Relaxed structures from a DFT study of Co at the Σ5 (001) twist grain boundary in fcc Rh

They can include metastable forms and reference structures, such as a clean host or a free molecule. Learned potentials proposed many of the starting structures, and made any amorphous part.

A slab (CoRh149, net moment 3.7 μB), relaxed in r2SCAN with the first 20 atoms held:
150
Lattice="6.0093 6.0093 0 -6.0093 6.0093 0 0 0 39.71" pbc="T T F"
Rh 0.605 3.029 19.661
Rh -1.831 4.188 19.656
Rh 4.178 4.187 19.656
Rh -4.195 5.39 19.652
Rh 1.814 5.39 19.652
Rh -3.036 7.826 19.664
Rh 2.973 7.825 19.664
Rh 0.605 9.038 19.661
Rh -0.605 6.606 19.913
Rh 5.404 6.606 19.913
Rh -3.582 3.59 21.702
Rh 2.427 3.589 21.702
Rh -1.147 4.804 21.945
Rh -2.357 7.175 21.948
Rh 3.652 7.175 21.948
Rh -1.147 10.813 21.945
Rh 0.012 2.368 21.956
Rh -4.791 6.016 21.954
Rh 1.218 6.016 21.954
Rh 0.012 8.377 21.956
Rh 1.191 1.202 6.488
Rh -1.213 2.403 6.488
Rh 2.393 3.605 6.488
Rh -0.011 4.807 6.488
Rh -2.414 6.009 6.488
Rh 3.595 6.009 6.488
Rh 1.191 7.211 6.488
Rh -1.213 8.413 6.488
Rh 2.393 9.615 6.488
Rh -0.011 10.817 6.488
Rh 0.591 3.004 8.309
Rh -1.814 4.207 8.309
Rh 4.195 4.207 8.309
Rh -4.218 5.408 8.309
Rh 1.792 5.408 8.309
Rh -0.612 6.61 8.309
Rh 5.398 6.61 8.309
Rh -3.015 7.812 8.309
Rh 2.994 7.812 8.309
Rh 0.591 9.014 8.309
Rh 1.191 1.2 10.216
Rh -1.212 2.404 10.216
Rh 2.393 3.605 10.215
Rh -0.012 4.807 10.216
Rh -2.414 6.01 10.216
Rh 3.595 6.01 10.216
Rh 1.191 7.21 10.216
Rh -1.212 8.413 10.216
Rh 2.393 9.615 10.214
Rh -0.012 10.816 10.216
Rh 0.589 3.004 12.124
Rh -1.813 4.206 12.124
Rh 4.197 4.206 12.124
Rh -4.217 5.409 12.124
Rh 1.792 5.409 12.124
Rh -0.612 6.61 12.129
Rh 5.398 6.61 12.129
Rh -3.015 7.811 12.124
Rh 2.994 7.811 12.124
Rh 0.59 9.014 12.125
Rh 1.191 1.208 14.023
Rh -1.218 2.403 14.024
Rh 2.393 3.605 14.02
Rh -0.005 4.808 14.024
Rh -2.415 6.002 14.024
Rh 3.595 6.002 14.024
Rh 1.192 7.217 14.023
Rh -1.218 8.412 14.024
Rh 2.393 9.615 14.02
Rh -0.005 10.817 14.024
Rh 0.582 3.002 15.922
Rh -1.805 4.207 15.922
Rh 4.204 4.207 15.921
Rh -4.219 5.416 15.923
Rh 1.791 5.416 15.923
Rh -0.612 6.61 15.921
Rh 5.398 6.61 15.921
Rh -3.013 7.804 15.923
Rh 2.996 7.804 15.923
Rh 0.582 9.011 15.922
Rh 1.179 1.198 17.841
Rh -1.208 2.391 17.84
Rh 2.392 3.603 17.8
Rh -0.014 4.82 17.837
Rh -2.4 6.013 17.838
Rh 3.609 6.013 17.838
Rh 1.179 7.207 17.841
Rh -1.208 8.4 17.839
Rh 2.392 9.613 17.8
Rh -0.014 10.829 17.837
Rh -0.569 0.583 23.809
Rh -1.785 2.991 23.769
Rh 0.645 4.186 23.772
Rh -2.977 5.379 23.77
Rh 3.033 5.381 23.771
Rh -0.571 6.591 23.81
Rh -4.171 7.808 23.774
Rh 1.837 7.809 23.775
Rh -1.785 9.001 23.769
Rh 0.644 10.196 23.771
Rh 0.033 2.395 25.685
Rh -3.575 3.589 25.685
Rh 2.436 3.588 25.686
Rh -1.173 4.782 25.685
Rh -4.769 5.99 25.685
Rh 1.241 5.99 25.685
Rh -2.379 7.195 25.685
Rh 3.63 7.197 25.686
Rh 0.031 8.405 25.686
Rh -1.173 10.793 25.685
Rh -0.567 0.589 27.587
Rh -1.772 2.982 27.579
Rh 0.634 4.194 27.582
Rh -2.971 5.387 27.584
Rh 3.043 5.393 27.583
Rh -0.571 6.592 27.586
Rh -4.177 7.792 27.584
Rh 1.827 7.797 27.582
Rh -1.772 8.991 27.578
Rh 0.628 10.208 27.584
Rh 0.026 2.382 29.49
Rh -3.57 3.594 29.486
Rh 2.434 3.59 29.488
Rh -1.169 4.79 29.492
Rh -4.776 5.992 29.5
Rh 1.234 5.992 29.493
Rh -2.379 7.199 29.49
Rh 3.635 7.194 29.492
Rh 0.032 8.395 29.492
Rh -1.165 10.795 29.49
Rh -0.576 0.588 31.399
Rh -1.772 2.989 31.4
Rh 0.636 4.197 31.398
Rh -2.969 5.388 31.397
Rh 3.027 5.395 31.399
Rh -0.562 6.59 31.401
Rh -4.171 7.801 31.398
Rh 1.831 7.786 31.398
Rh -1.772 8.999 31.399
Rh 0.628 10.192 31.397
Rh 0.036 2.393 33.211
Rh -3.579 3.583 33.211
Rh 2.426 3.603 33.222
Rh -1.157 4.8 33.221
Rh -4.777 5.992 33.209
Co 1.233 5.992 33.181
Rh -2.367 7.19 33.211
Rh 3.624 7.186 33.221
Rh 0.04 8.382 33.221
Rh -1.175 10.804 33.211

A slab (CoRh150, net moment 4.7 μB), relaxed in r2SCAN with the first 20 atoms held:
151
Lattice="6.0093 6.0093 0 -6.0093 6.0093 0 0 0 39.71" pbc="T T F"
Rh 0.605 3.029 19.661
Rh -1.831 4.188 19.656
Rh 4.178 4.187 19.656
Rh -4.195 5.39 19.652
Rh 1.814 5.39 19.652
Rh -3.036 7.826 19.664
Rh 2.973 7.825 19.664
Rh 0.605 9.038 19.661
Rh -0.605 6.606 19.913
Rh 5.404 6.606 19.913
Rh -3.582 3.59 21.702
Rh 2.427 3.589 21.702
Rh -1.147 4.804 21.945
Rh -2.357 7.175 21.948
Rh 3.652 7.175 21.948
Rh -1.147 10.813 21.945
Rh 0.012 2.368 21.956
Rh -4.791 6.016 21.954
Rh 1.218 6.016 21.954
Rh 0.012 8.377 21.956
Rh 1.19 1.203 6.488
Rh -1.214 2.404 6.487
Rh 2.392 3.606 6.488
Rh -0.012 4.808 6.487
Rh -2.415 6.01 6.487
Rh 3.594 6.01 6.487
Rh 1.189 7.212 6.488
Rh -1.214 8.414 6.487
Rh 2.392 9.616 6.488
Rh -0.012 10.818 6.487
Rh 0.589 3.005 8.309
Rh -1.815 4.208 8.309
Rh 4.194 4.208 8.309
Rh -4.218 5.409 8.309
Rh 1.791 5.409 8.309
Rh -0.613 6.611 8.309
Rh 5.397 6.611 8.309
Rh -3.016 7.813 8.309
Rh 2.993 7.813 8.309
Rh 0.589 9.014 8.309
Rh 1.19 1.201 10.216
Rh -1.213 2.404 10.216
Rh 2.392 3.606 10.214
Rh -0.012 4.808 10.216
Rh -2.415 6.011 10.216
Rh 3.595 6.011 10.216
Rh 1.19 7.21 10.216
Rh -1.213 8.414 10.216
Rh 2.392 9.616 10.215
Rh -0.013 10.817 10.216
Rh 0.589 3.005 12.124
Rh -1.813 4.207 12.124
Rh 4.196 4.207 12.124
Rh -4.218 5.41 12.124
Rh 1.791 5.41 12.124
Rh -0.612 6.611 12.129
Rh 5.397 6.611 12.129
Rh -3.016 7.811 12.124
Rh 2.994 7.811 12.124
Rh 0.589 9.014 12.124
Rh 1.191 1.208 14.023
Rh -1.218 2.404 14.024
Rh 2.392 3.606 14.02
Rh -0.005 4.808 14.024
Rh -2.415 6.003 14.024
Rh 3.594 6.003 14.024
Rh 1.191 7.217 14.023
Rh -1.219 8.413 14.024
Rh 2.392 9.615 14.02
Rh -0.005 10.818 14.024
Rh 0.582 3.002 15.922
Rh -1.806 4.208 15.921
Rh 4.204 4.208 15.921
Rh -4.219 5.416 15.923
Rh 1.79 5.416 15.923
Rh -0.612 6.611 15.921
Rh 5.397 6.611 15.921
Rh -3.013 7.804 15.923
Rh 2.996 7.804 15.923
Rh 0.582 9.011 15.922
Rh 1.179 1.198 17.841
Rh -1.208 2.391 17.839
Rh 2.392 3.604 17.8
Rh -0.015 4.82 17.837
Rh -2.4 6.013 17.838
Rh 3.609 6.013 17.838
Rh 1.179 7.207 17.841
Rh -1.208 8.401 17.839
Rh 2.392 9.613 17.8
Rh -0.015 10.829 17.837
Rh -0.569 0.582 23.81
Rh -1.784 2.99 23.772
Rh 0.644 4.186 23.772
Rh -2.977 5.378 23.77
Rh 3.033 5.38 23.77
Rh -0.572 6.592 23.809
Rh -4.17 7.808 23.773
Rh 1.837 7.809 23.773
Rh -1.784 9.002 23.771
Rh 0.644 10.195 23.773
Rh 0.032 2.395 25.685
Rh -3.573 3.589 25.686
Rh 2.435 3.588 25.685
Rh -1.172 4.784 25.685
Rh -4.768 5.991 25.685
Rh 1.241 5.989 25.684
Rh -2.379 7.196 25.689
Rh 3.63 7.196 25.689
Rh 0.032 8.403 25.685
Rh -1.174 10.792 25.685
Rh -0.569 0.585 27.585
Rh -1.77 2.98 27.583
Rh 0.632 4.195 27.584
Rh -2.967 5.391 27.583
Rh 3.039 5.392 27.583
Rh -0.571 6.592 27.586
Rh -4.181 7.796 27.583
Rh 1.828 7.793 27.582
Rh -1.773 8.991 27.583
Rh 0.632 10.204 27.582
Rh 0.031 2.391 29.503
Rh -3.57 3.6 29.479
Rh 2.43 3.588 29.497
Rh -1.166 4.79 29.502
Rh -4.787 5.996 29.484
Rh 1.234 5.987 29.503
Rh -2.374 7.194 29.492
Rh 3.636 7.194 29.492
Rh 0.043 8.392 29.483
Rh -1.175 10.787 29.483
Rh -0.569 0.583 31.398
Rh -1.78 2.984 31.398
Rh 0.632 4.188 31.413
Rh -2.976 5.389 31.397
Rh 3.043 5.395 31.398
Rh -0.575 6.601 31.4
Rh -4.169 7.787 31.398
Rh 1.834 7.795 31.396
Rh -1.771 8.999 31.396
Rh 0.632 10.197 31.39
Rh -3.583 3.589 33.219
Rh -4.779 5.983 33.218
Rh -2.372 7.194 33.222
Rh 3.637 7.194 33.221
Rh 0.033 8.404 33.218
Rh -1.162 10.798 33.218
Rh 0.022 2.355 33.254
Rh 2.467 3.579 33.255
Rh -1.204 4.8 33.254
Rh 1.242 6.023 33.254
Co 0.632 4.188 34.763
